Relaxed structures: WC on CdSe(10-10)

The contact is strained to fit the semiconductor's face, in one or more orientations, and the learned potential PET-MAD chose the terminations. DFT then relaxed each cell, with the semiconductor's middle held.

A periodic cell with two interfaces (C36Cd23Se28W45), relaxed in r2SCAN:
132
Lattice="4.3461 7.0889 0 -4.3461 7.0889 0 -1.004 2.4302 37.3842" pbc="T T T"
Se 0 0.879 0.627
Cd 0 3.544 0.627
Se 0 7.968 0.627
Cd 0 10.633 0.627
Se 0 4.424 3.136
Cd 0 7.088 3.136
Se 0 11.513 3.136
Cd 0 14.177 3.136
Se -2.173 7.968 4.391
Se 2.173 7.968 4.391
Cd -2.173 10.633 4.391
Cd 2.173 10.633 4.391
Cd -2.111 7.051 6.858
Cd 2.039 7.085 6.922
Se -2.155 4.36 6.954
Se 2.216 4.401 6.952
Se -4.343 7.89 8.052
Cd 0.015 10.36 8.055
Cd 0.048 3.465 8.159
Se -0.072 7.789 8.264
Cd -3.737 6.922 10.409
Se 0.098 4.86 10.848
Se 0.594 11.106 10.796
Se 1.955 7.465 10.938
Se -2.379 9.43 10.931
W 0.397 3.252 12.826
W 1.887 5.643 12.795
W -1.033 5.678 12.911
W -2.415 7.954 12.926
W 0.435 8.022 12.909
W 3.372 8.034 12.92
W -0.971 10.395 12.853
W 1.907 10.376 12.915
W 0.458 12.714 12.925
C 0.446 4.878 14.247
C -1.003 2.523 14.313
C -2.445 4.873 14.308
C -3.895 7.238 14.316
C -0.989 7.247 14.33
C 1.891 7.24 14.251
C -2.448 9.609 14.269
C 0.457 9.615 14.282
C -1.017 11.975 14.266
W 0.453 3.289 15.728
W -1 5.648 15.749
W 1.894 5.649 15.716
W -2.446 8.015 15.75
W 0.451 8.017 15.741
W 3.35 8.011 15.747
W -1.005 10.379 15.73
W 1.899 10.375 15.752
W 0.444 12.737 15.751
C -0.996 2.517 17.174
C -2.45 4.879 17.178
C 0.453 4.877 17.166
C -3.897 7.241 17.179
C -0.998 7.243 17.178
C 1.897 7.238 17.164
C -2.449 9.607 17.169
C 0.445 9.604 17.171
C -1.007 11.967 17.167
W 0.449 3.288 18.615
W -0.998 5.65 18.616
W 1.896 5.651 18.61
W -2.448 8.015 18.616
W 0.449 8.013 18.615
W 3.345 8.012 18.614
W -1.001 10.376 18.613
W 1.897 10.376 18.62
W 0.446 12.738 18.618
C -1 2.515 20.057
C -2.448 4.878 20.061
C 0.448 4.877 20.06
C -3.898 7.242 20.057
C -1 7.241 20.054
C 1.897 7.241 20.055
C -2.45 9.606 20.061
C 0.449 9.605 20.06
C -1.002 11.965 20.054
W 0.446 3.292 21.498
W 1.893 5.645 21.487
W -1 5.653 21.493
W -2.451 8.013 21.487
W 0.45 8.013 21.486
W 3.346 8.017 21.486
W -1.001 10.377 21.492
W 1.899 10.381 21.5
W 0.451 12.733 21.488
C -3.905 7.246 22.932
C 1.904 7.246 22.931
C -1 7.251 22.932
C -2.442 9.61 22.944
C 0.441 9.61 22.943
C -1.001 11.949 22.946
C -1 2.52 22.953
C -2.454 4.886 22.952
C 0.453 4.886 22.951
W -2.456 7.989 24.305
W 0.456 7.99 24.305
W -2.414 12.751 24.326
W 0.412 12.75 24.327
W -1 15.073 24.322
W -1 5.656 24.369
W -3.917 10.384 24.38
W -1.001 10.361 24.409
W 1.914 10.384 24.379
Se -1.002 3.914 26.423
Se -2.551 9.54 26.353
Se 0.548 9.538 26.353
Se -1.001 13.485 26.446
Cd -2.516 6.428 26.791
Cd 0.514 6.428 26.791
Cd -3.131 9.499 29.187
Cd 1.125 9.497 29.188
Se -3.098 6.848 29.319
Se 1.093 6.846 29.319
Se -1.003 3.241 30.405
Se -1.003 10.446 30.449
Cd -1.002 13.106 30.448
Cd -1.003 5.886 30.572
Cd -1.004 2.43 32.993
Se -1.004 6.854 32.993
Cd -1.004 9.519 32.993
Se -1.004 13.943 32.993
Cd -3.177 5.974 34.248
Cd 1.169 5.974 34.248
Se -3.177 10.399 34.248
Se 1.169 10.399 34.248
Se -3.177 6.854 36.757
Se 1.169 6.854 36.757
Cd -3.177 9.519 36.757
Cd 1.169 9.519 36.757

A periodic cell with two interfaces (C36Cd22Se29W45), relaxed in r2SCAN:
132
Lattice="4.3461 7.0889 0 -4.3461 7.0889 0 -2.2235 1.7317 37.6393" pbc="T T T"
Se 0 0.879 0.627
Cd 0 3.544 0.627
Se 0 7.968 0.627
Cd 0 10.633 0.627
Se 0 4.424 3.136
Cd -4.346 7.089 3.136
Cd 0 7.088 3.136
Se 0 11.513 3.136
Cd -2.173 3.544 4.391
Se -2.173 7.968 4.391
Se 2.173 7.968 4.391
Cd -2.173 10.633 4.391
Se 2.129 4.482 6.8
Cd -2.148 7.064 6.917
Se -2.37 4.383 6.974
Cd 2.303 7.154 6.953
Cd -0.067 3.314 7.567
Se -4.241 7.945 8.21
Se 0.061 7.914 8.2
Cd -0.275 10.636 8.444
Se -1.567 12.175 10.259
Cd 0.309 6.563 10.497
Se -1.603 8.889 11.14
Se 0.078 3.688 11.17
Se 2.878 7.953 11.213
Se 1.261 10.834 11.173
W -1.501 2.76 13.021
W -2.936 9.823 13.129
W -0.079 9.812 13.103
W -1.485 12.21 13.054
W -2.96 5.161 13.182
W -0.053 5.175 13.168
W -4.374 7.435 13.173
W -1.472 7.446 13.17
W 1.384 7.435 13.172
C -0.061 3.506 14.514
C 1.435 5.848 14.54
C 2.857 8.239 14.516
C -1.496 10.613 14.494
C 1.394 10.598 14.513
C -0.077 12.939 14.548
C -1.502 5.859 14.594
C -2.938 8.236 14.557
C -0.052 8.236 14.555
W -1.498 2.737 15.964
W -2.949 5.099 15.994
W -0.046 5.098 15.99
W -4.391 7.466 15.988
W -1.495 7.464 16.008
W 1.402 7.465 15.987
W -2.947 9.829 15.977
W -0.049 9.828 15.977
W -1.498 12.185 15.983
C -0.05 3.507 17.415
C -1.496 5.869 17.429
C 1.399 5.872 17.419
C -2.948 8.236 17.422
C -0.043 8.236 17.422
C 2.849 8.24 17.418
C -1.497 10.597 17.413
C 1.401 10.593 17.415
C -0.05 12.958 17.418
W -1.497 2.737 18.852
W -2.946 5.098 18.858
W -0.047 5.101 18.862
W -4.396 7.463 18.856
W -1.495 7.463 18.865
W 1.401 7.464 18.862
W -2.946 9.826 18.853
W -0.048 9.824 18.856
W -1.498 12.19 18.855
C -0.048 3.51 20.303
C -1.495 5.874 20.306
C 1.397 5.877 20.308
C -2.944 8.233 20.301
C -0.047 8.23 20.31
C 2.847 8.236 20.305
C -1.497 10.597 20.296
C 1.401 10.592 20.294
C -0.05 12.96 20.296
W -1.493 2.738 21.725
W -2.945 5.098 21.717
W -0.049 5.106 21.742
W -4.392 7.463 21.723
W -1.494 7.457 21.746
W -2.946 9.825 21.721
W -0.05 9.825 21.724
W -1.502 12.194 21.719
W 1.4 7.465 21.754
C 1.408 10.576 23.145
C -0.042 3.499 23.185
C -1.493 5.867 23.203
C 1.391 5.889 23.216
C -2.942 8.218 23.167
C -0.039 8.229 23.227
C 2.851 8.238 23.209
C -1.507 10.586 23.158
C -0.056 12.963 23.154
W -2.995 5.055 24.533
W -1.489 2.76 24.565
W -0.013 5.07 24.617
W -4.359 7.477 24.557
W -1.535 7.486 24.631
W -2.942 9.838 24.551
W -0.04 9.881 24.556
W -1.502 12.173 24.55
W 1.432 7.486 24.683
Se -1.643 5.653 26.513
Se -5.575 8.328 26.633
Se -0.183 8.477 26.589
Se -2.874 11.377 26.634
Cd -0.167 12.316 27.037
Se 0.015 5.92 29.437
Se -4.359 5.852 29.557
Cd -4.536 8.467 29.552
Cd -0.118 8.435 29.814
Se -2.341 9.557 30.632
Se -2.269 2.525 30.676
Cd -2.064 5.212 30.792
Cd -2.28 12.244 30.808
Se -2.224 6.156 33.248
Cd -2.224 8.82 33.248
Cd 2.123 8.82 33.248
Se -2.224 13.245 33.248
Cd -0.05 5.276 34.503
Se -4.397 9.7 34.503
Se -0.05 9.7 34.503
Cd -0.05 12.365 34.503
Se -4.397 6.156 37.012
Se -0.05 6.156 37.012
Cd -4.397 8.82 37.012
Cd -0.05 8.82 37.012
